Relaxed point defects in Ta2Zn4O9 (P-3c1)

Each is one defect in a periodic cell, named by the atoms that it adds and removes. Nearby atoms may have rearranged, and its site needn't be the most stable one. Unless it was free, the lattice is the bulk crystal's, which may come from another functional.

One interstitial H atom (HO72Ta16Zn32, charge +1), loosely relaxed in r2SCAN:
121
Lattice="10.3439 0 0 5.172 8.9581 0 0 0 14.1516" pbc="T T T"
Zn 10.305 3.047 0.129
Zn 5.225 2.986 0.197
Zn 7.765 7.452 0.164
Zn 12.921 7.46 0.24
O 3.388 2.992 1.042
O 3.48 0.069 1.056
O 8.71 5.907 1.15
O 8.674 0.087 1.2
O 6.132 1.423 1.193
O 8.53 2.943 1.173
O 6.046 4.599 1.184
O 11.233 4.573 1.173
O 3.546 5.914 1.198
O 11.108 7.433 1.198
O 5.962 7.452 1.158
O 0.896 1.548 1.3
Ta 2.622 4.418 1.942
Ta 5.089 0.026 1.966
H 1.263 2.093 2.043
Ta 7.776 4.482 1.969
Ta 5.161 8.871 2.063
Zn 10.369 5.981 2.716
Zn 7.752 1.473 2.764
Zn 5.156 5.892 2.755
O 12.112 3.118 3.432
O 4.486 1.286 3.519
O 7.049 3.188 3.517
O 4.03 4.421 3.514
O 9.227 4.515 3.518
O 6.986 5.745 3.524
O 12.191 5.727 3.54
O 4.448 7.636 3.528
O 9.614 7.676 3.509
O 9.59 1.246 3.572
O 6.648 8.926 3.578
O 11.842 8.941 3.553
Zn 2.638 1.474 4.077
Zn 12.925 7.447 4.241
Zn 5.22 2.991 4.255
Zn 10.272 2.997 4.274
Zn 7.787 7.407 4.257
Ta 7.749 4.469 5.06
Ta 12.896 4.522 5.05
Ta 10.424 8.919 5.059
Ta 15.489 8.92 5.12
O 3.423 2.931 5.7
O 8.615 8.934 5.741
O 11.167 1.492 5.85
O 5.955 1.511 5.889
O 8.711 3.037 5.859
O 6.027 4.329 5.856
O 11.192 4.35 5.853
O 8.5 6.019 5.866
O 13.704 5.972 5.907
O 6.092 7.493 5.912
O 11.292 7.473 5.897
O 13.775 8.809 5.895
Zn 7.768 1.482 6.854
Zn 5.178 5.929 6.87
Zn 10.323 5.947 6.852
Zn 2.597 1.475 6.976
Zn 5.205 2.944 7.284
Zn 10.35 2.983 7.299
Zn 7.735 7.438 7.295
Zn 12.929 7.447 7.343
O 4.246 1.43 8.23
O 9.429 1.407 8.22
O 4.283 4.515 8.187
O 9.472 4.577 8.24
O 9.558 7.441 8.206
O 1.721 0.068 8.27
O 6.892 0.092 8.266
O 1.805 2.931 8.257
O 7.014 2.92 8.251
O 6.797 5.882 8.258
O 11.977 5.893 8.263
O 4.407 7.397 8.292
Ta 2.602 4.463 9.051
Ta 7.766 4.462 9.054
Ta 5.173 8.945 9.077
Ta 10.339 8.945 9.05
Zn 7.755 1.479 9.88
Zn 5.189 5.983 9.909
Zn 10.357 5.962 9.884
Zn 2.582 1.484 9.956
O 5.911 1.276 10.592
O 11.073 1.281 10.607
O 3.331 3.191 10.59
O 8.497 3.185 10.598
O 6.286 4.471 10.597
O 11.46 4.471 10.602
O 3.333 5.748 10.576
O 8.505 5.746 10.581
O 5.933 7.68 10.631
O 11.097 7.672 10.582
O 8.873 8.949 10.584
O 14.043 8.956 10.606
Zn 5.172 2.982 11.339
Zn 10.344 2.99 11.314
Zn 7.784 7.452 11.321
Zn 12.944 7.453 11.337
Ta 2.586 4.469 12.141
Ta 7.755 4.482 12.138
Ta 10.371 8.957 12.132
Ta 0.004 0.003 12.165
O 4.439 1.544 12.907
O 11.993 3.029 12.943
O 4.32 4.389 12.899
O 9.482 4.4 12.919
O 6.988 6.019 12.937
O 12.176 6.011 12.945
O 9.397 7.513 12.888
O 9.574 1.534 12.979
O 6.836 3.051 12.962
O 14.571 7.523 12.953
O 12.069 8.844 12.959
O 6.869 8.906 12.991
Zn 2.649 1.502 13.934
Zn 7.756 1.484 13.914
Zn 5.163 5.965 13.886
Zn 10.357 6.004 13.891

One interstitial H atom (HO72Ta16Zn32, atomic moments summing to 0.8 μB), loosely relaxed in r2SCAN:
121
Lattice="10.3439 0 0 5.172 8.9581 0 0 0 14.1516" pbc="T T T"
Zn 10.305 3.045 0.129
Zn 5.222 2.987 0.198
Zn 7.762 7.454 0.175
Zn 12.926 7.464 0.252
O 3.39 2.991 1.047
O 3.478 0.068 1.065
O 8.653 0.092 1.218
O 6.125 1.425 1.193
O 8.529 2.947 1.172
O 6.045 4.593 1.184
O 11.227 4.574 1.171
O 3.545 5.911 1.199
O 8.712 5.909 1.155
O 5.969 7.438 1.173
O 11.106 7.434 1.197
O 0.901 1.558 1.29
Ta 2.617 4.418 1.95
Ta 5.091 0.026 1.974
H 1.26 2.097 2.042
Ta 7.774 4.482 1.978
Ta 5.169 8.878 2.077
Zn 10.366 5.982 2.723
Zn 7.752 1.47 2.769
Zn 5.155 5.896 2.761
O 12.109 3.12 3.433
O 4.486 1.29 3.524
O 7.047 3.184 3.517
O 4.036 4.42 3.512
O 9.231 4.517 3.52
O 6.986 5.744 3.526
O 12.181 5.731 3.536
O 4.43 7.614 3.529
O 9.61 7.676 3.514
O 9.587 1.267 3.569
O 6.668 8.932 3.577
O 11.836 8.944 3.553
Zn 2.639 1.48 4.076
Zn 12.919 7.445 4.232
Zn 5.221 2.994 4.255
Zn 10.273 3.001 4.273
Zn 7.783 7.407 4.254
Ta 12.895 4.516 5.044
Ta 7.749 4.471 5.059
Ta 10.42 8.92 5.065
Ta 15.488 8.919 5.092
O 3.423 2.926 5.703
O 11.168 1.492 5.847
O 8.614 8.932 5.753
O 5.955 1.517 5.89
O 8.71 3.034 5.857
O 6.022 4.33 5.854
O 11.187 4.349 5.851
O 8.504 6.019 5.867
O 13.704 5.973 5.898
O 6.102 7.485 5.896
O 11.292 7.468 5.892
O 13.77 8.811 5.888
Zn 7.77 1.479 6.847
Zn 10.326 5.947 6.848
Zn 5.177 5.936 6.859
Zn 2.592 1.475 6.974
Zn 5.205 2.945 7.282
Zn 10.351 2.978 7.288
Zn 7.732 7.439 7.286
Zn 12.93 7.448 7.328
O 4.243 1.434 8.238
O 9.424 1.416 8.23
O 4.29 4.516 8.191
O 9.479 4.575 8.242
O 9.555 7.433 8.213
O 1.728 0.067 8.275
O 6.896 0.089 8.267
O 1.802 2.929 8.26
O 7.012 2.915 8.253
O 6.795 5.885 8.262
O 11.977 5.899 8.265
O 4.405 7.392 8.29
Ta 2.603 4.464 9.045
Ta 10.341 8.942 9.045
Ta 7.767 4.46 9.05
Ta 5.172 8.943 9.068
Zn 7.756 1.477 9.878
Zn 5.19 5.982 9.905
Zn 10.359 5.962 9.881
Zn 2.582 1.483 9.955
O 5.912 1.276 10.59
O 11.075 1.279 10.608
O 3.334 3.189 10.588
O 8.499 3.183 10.597
O 6.284 4.47 10.596
O 11.46 4.472 10.6
O 8.507 5.748 10.58
O 3.335 5.751 10.575
O 5.933 7.679 10.631
O 11.1 7.669 10.583
O 8.872 8.947 10.584
O 14.044 8.954 10.607
Zn 5.173 2.981 11.336
Zn 10.346 2.989 11.306
Zn 7.784 7.451 11.32
Zn 12.947 7.453 11.338
Ta 2.589 4.473 12.141
Ta 7.755 4.48 12.135
Ta 10.371 8.956 12.131
Ta 0.006 0.004 12.173
O 4.436 1.544 12.907
O 11.994 3.03 12.935
O 4.326 4.391 12.898
O 9.486 4.402 12.915
O 6.99 6.018 12.936
O 12.176 6.015 12.945
O 9.397 7.511 12.89
O 9.572 1.538 12.975
O 6.836 3.044 12.956
O 14.571 7.519 12.953
O 12.071 8.846 12.956
O 6.88 8.905 12.986
Zn 2.646 1.503 13.943
Zn 7.758 1.479 13.928
Zn 5.166 5.969 13.9
Zn 10.358 6.003 13.897

One interstitial H atom (HO162Ta36Zn72, charge -1), relaxed in r2SCAN:
271
Lattice="-15.5159 0 0 -7.7579 -13.4371 0 -7.7579 4.479 14.1516" pbc="T T T"
H -10.344 0 0.001
Zn -18.079 -10.441 0.229
Zn -12.916 -10.449 0.221
Zn -7.768 -10.441 0.221
Zn -15.513 -5.974 0.224
Zn -10.35 -5.987 0.222
Zn -5.176 -5.977 0.225
Zn -12.952 -1.479 0.23
Zn -7.762 -1.519 0.229
Zn -2.589 -1.49 0.224
O -22.369 -11.985 1.19
O -11.985 -12.007 1.195
O -19.909 -10.472 1.167
O -14.71 -10.469 1.189
O -9.582 -10.489 1.196
O -12.052 -8.854 1.197
O -6.885 -8.855 1.196
O -17.216 -8.839 1.2
O -19.745 -7.516 1.2
O -14.564 -7.514 1.2
O -9.401 -7.533 1.197
O -17.329 -6.008 1.191
O -12.165 -6.014 1.195
O -6.985 -6.027 1.2
O -14.652 -4.384 1.2
O -9.471 -4.422 1.191
O -4.298 -4.386 1.191
O -6.806 -3.068 1.2
O -17.166 -3.045 1.191
O -12.011 -3.049 1.166
O -14.771 -1.532 1.2
O -4.396 -1.539 1.2
O -6.872 0.08 1.163
O -1.728 0.102 1.199
O -17.072 -11.911 1.273
O -9.538 -1.656 1.271
O -12.182 0.128 1.272
Ta -10.344 -0.001 1.831
Ta -20.682 -8.962 1.992
Ta -15.5 -8.959 1.999
Ta -10.345 -8.959 2.007
Ta -18.103 -4.48 1.998
Ta -12.932 -4.473 1.991
Ta -7.767 -4.494 2
Ta -15.525 0.013 1.999
Ta -5.18 -0.005 1.991
Zn -20.678 -11.97 2.802
Zn -15.545 -11.94 2.807
Zn -10.358 -11.94 2.812
Zn -18.086 -7.469 2.812
Zn -12.92 -7.457 2.815
Zn -7.756 -7.48 2.814
Zn -15.523 -2.971 2.811
Zn -10.328 -2.965 2.802
Zn -5.184 -3 2.81
O -24.033 -12.152 3.548
O -13.687 -12.16 3.532
O -18.816 -12.149 3.473
O -21.418 -10.252 3.533
O -16.238 -10.213 3.549
O -19.205 -8.956 3.536
O -14.024 -8.946 3.549
O -21.427 -7.688 3.544
O -16.24 -7.66 3.546
O -18.835 -5.765 3.542
O -13.662 -5.755 3.544
O -8.493 -5.779 3.549
O -16.624 -4.471 3.542
O -11.447 -4.464 3.533
O -6.273 -4.502 3.546
O -18.85 -3.203 3.542
O -13.675 -3.195 3.536
O -8.486 -3.227 3.549
O -16.279 -1.277 3.546
O -11.104 -1.263 3.474
O -5.912 -1.287 3.536
O -14.069 0.003 3.549
O -8.872 -0.028 3.473
O -3.703 0.004 3.544
O -11.093 -10.236 3.553
O -8.865 -8.969 3.553
O -11.076 -7.672 3.553
Zn -18.097 -10.462 4.235
Zn -12.924 -1.483 4.234
Zn -7.77 -1.493 4.235
Zn -23.265 -10.46 4.277
Zn -12.942 -10.457 4.277
Zn -20.681 -5.988 4.275
Zn -15.508 -5.958 4.274
Zn -10.344 -5.96 4.277
Zn -18.12 -1.492 4.274
Ta -10.345 -0.001 4.995
Ta -20.688 -8.966 5.08
Ta -10.345 -8.959 5.1
Ta -15.509 -8.946 5.089
Ta -18.103 -4.479 5.085
Ta -12.925 -4.475 5.08
Ta -7.753 -4.491 5.089
Ta -15.53 0 5.089
Ta -5.179 0.002 5.08
O -9.404 -1.431 5.839
O -12.053 -0.099 5.841
O -9.574 1.529 5.838
O -24.921 -10.391 5.908
O -19.741 -10.399 5.876
O -14.567 -10.384 5.892
O -22.399 -9.064 5.892
O -17.222 -9.052 5.891
O -12.053 -9.057 5.909
O -19.912 -7.433 5.883
O -14.737 -7.413 5.896
O -9.576 -7.429 5.909
O -22.326 -5.927 5.895
O -17.156 -5.909 5.89
O -11.985 -5.909 5.891
O -19.815 -4.584 5.891
O -14.64 -4.569 5.884
O -9.468 -4.589 5.893
O -6.988 -2.955 5.89
O -17.338 -2.944 5.891
O -12.157 -2.939 5.876
O -19.756 -1.436 5.883
O -14.582 -1.431 5.889
O -17.244 -0.098 5.896
O -6.893 -0.1 5.877
O -14.757 1.534 5.892
O -4.409 1.534 5.891
Zn -10.337 -2.975 6.829
Zn -12.924 1.48 6.829
Zn -7.772 1.493 6.83
Zn -23.278 -7.475 6.876
Zn -18.096 -7.468 6.853
Zn -12.921 -7.463 6.877
Zn -20.695 -2.991 6.853
Zn -15.519 -2.979 6.853
Zn -18.109 1.5 6.876
Zn -18.095 -10.459 7.277
Zn -12.917 -10.452 7.326
Zn -23.281 -10.44 7.325
Zn -20.688 -5.98 7.302
Zn -15.51 -5.967 7.302
Zn -10.352 -5.984 7.325
Zn -18.11 -1.491 7.302
Zn -12.928 -1.484 7.277
Zn -7.768 -1.495 7.277
O -11.114 -1.53 8.245
O -8.635 0.098 8.245
O -11.284 1.431 8.246
O -26.63 -10.488 8.315
O -21.449 -10.494 8.262
O -16.281 -10.492 8.262
O -24.152 -8.86 8.314
O -18.961 -8.861 8.258
O -13.796 -8.858 8.277
O -21.623 -7.529 8.264
O -16.45 -7.523 8.273
O -11.285 -7.527 8.315
O -24.048 -6.02 8.277
O -18.868 -6.014 8.264
O -13.701 -6.003 8.264
O -21.565 -4.389 8.271
O -16.391 -4.375 8.264
O -11.222 -4.37 8.262
O -8.705 -3.05 8.263
O -19.049 -3.049 8.265
O -13.879 -3.032 8.259
O -21.468 -1.546 8.259
O -16.293 -1.526 8.271
O -18.984 0.094 8.263
O -13.806 0.104 8.262
O -16.464 1.44 8.278
O -6.122 1.425 8.262
Ta -20.675 -8.959 9.064
Ta -15.51 -8.962 9.075
Ta -23.281 -4.484 9.074
Ta -18.103 -4.48 9.07
Ta -12.937 -4.467 9.065
Ta -20.696 -0.012 9.065
Ta -15.517 0.007 9.075
Ta -10.344 0 9.054
Ta -25.861 -8.958 9.16
Zn -23.281 -7.476 9.919
Zn -18.085 -7.466 9.88
Zn -12.918 -7.466 9.92
Zn -20.698 -3 9.88
Zn -15.525 -2.972 9.881
Zn -10.347 -2.999 9.878
Zn -18.109 1.504 9.92
Zn -12.941 1.5 9.879
Zn -7.747 1.497 9.879
O -22.136 -8.961 10.604
O -16.986 -8.964 10.611
O -19.926 -7.682 10.607
O -14.776 -7.672 10.619
O -22.531 -5.764 10.618
O -17.355 -5.756 10.613
O -12.204 -5.732 10.605
O -24.759 -4.495 10.621
O -19.581 -4.489 10.613
O -14.417 -4.457 10.608
O -22.544 -3.204 10.61
O -17.371 -3.194 10.613
O -12.197 -3.18 10.606
O -19.964 -1.299 10.608
O -14.778 -1.271 10.611
O -9.613 -1.287 10.601
O -22.181 -0.015 10.606
O -17.001 -0.002 10.618
O -11.824 0.009 10.601
O -19.968 1.255 10.605
O -14.788 1.293 10.622
O -9.596 1.276 10.601
O -12.172 3.193 10.605
O -7.003 3.2 10.622
O -27.333 -8.932 10.681
O -25.101 -7.696 10.681
O -17.389 3.19 10.681
Zn -20.684 -5.989 11.344
Zn -15.505 -5.96 11.345
Zn -23.286 -1.503 11.343
Zn -18.119 -1.49 11.345
Zn -12.934 -1.479 11.343
Zn -10.331 2.98 11.343
Zn -25.878 -5.994 11.351
Zn -20.661 2.982 11.352
Zn -15.526 3.012 11.351
Ta -10.345 -0.001 12.148
Ta -20.68 -8.972 12.155
Ta -15.511 -8.954 12.163
Ta -23.273 -4.487 12.163
Ta -18.103 -4.48 12.157
Ta -12.923 -4.465 12.156
Ta -20.705 -0.001 12.155
Ta -15.524 0.002 12.163
Ta -25.86 -8.958 12.323
O -24.023 -9.087 12.882
O -26.667 -7.302 12.883
O -19.132 2.952 12.882
O -18.962 -9.063 12.955
O -29.332 -9.041 12.987
O -21.434 -7.427 12.954
O -16.294 -7.421 12.955
O -24.194 -5.91 12.989
O -19.039 -5.915 12.963
O -13.884 -5.891 12.955
O -21.553 -4.576 12.953
O -16.391 -4.574 12.963
O -26.735 -4.537 12.964
O -18.877 -2.951 12.965
O -24.041 -2.946 12.959
O -13.705 -2.933 12.956
O -21.641 -1.445 12.955
O -16.46 -1.443 12.955
O -11.289 -1.427 12.958
O -24.153 -0.106 12.958
O -18.99 -0.121 12.955
O -13.806 -0.105 12.96
O -21.495 1.51 12.964
O -16.296 1.512 12.989
O -11.108 1.53 12.958
O -13.836 3.024 12.962
O -8.704 3.047 12.959
Zn -23.253 -7.48 13.926
Zn -18.101 -7.47 13.931
Zn -28.444 -7.44 13.924
Zn -25.856 -2.973 13.934
Zn -20.693 -2.986 13.931
Zn -15.515 -2.984 13.931
Zn -23.288 1.489 13.934
Zn -18.127 1.482 13.924
Zn -12.923 1.482 13.934
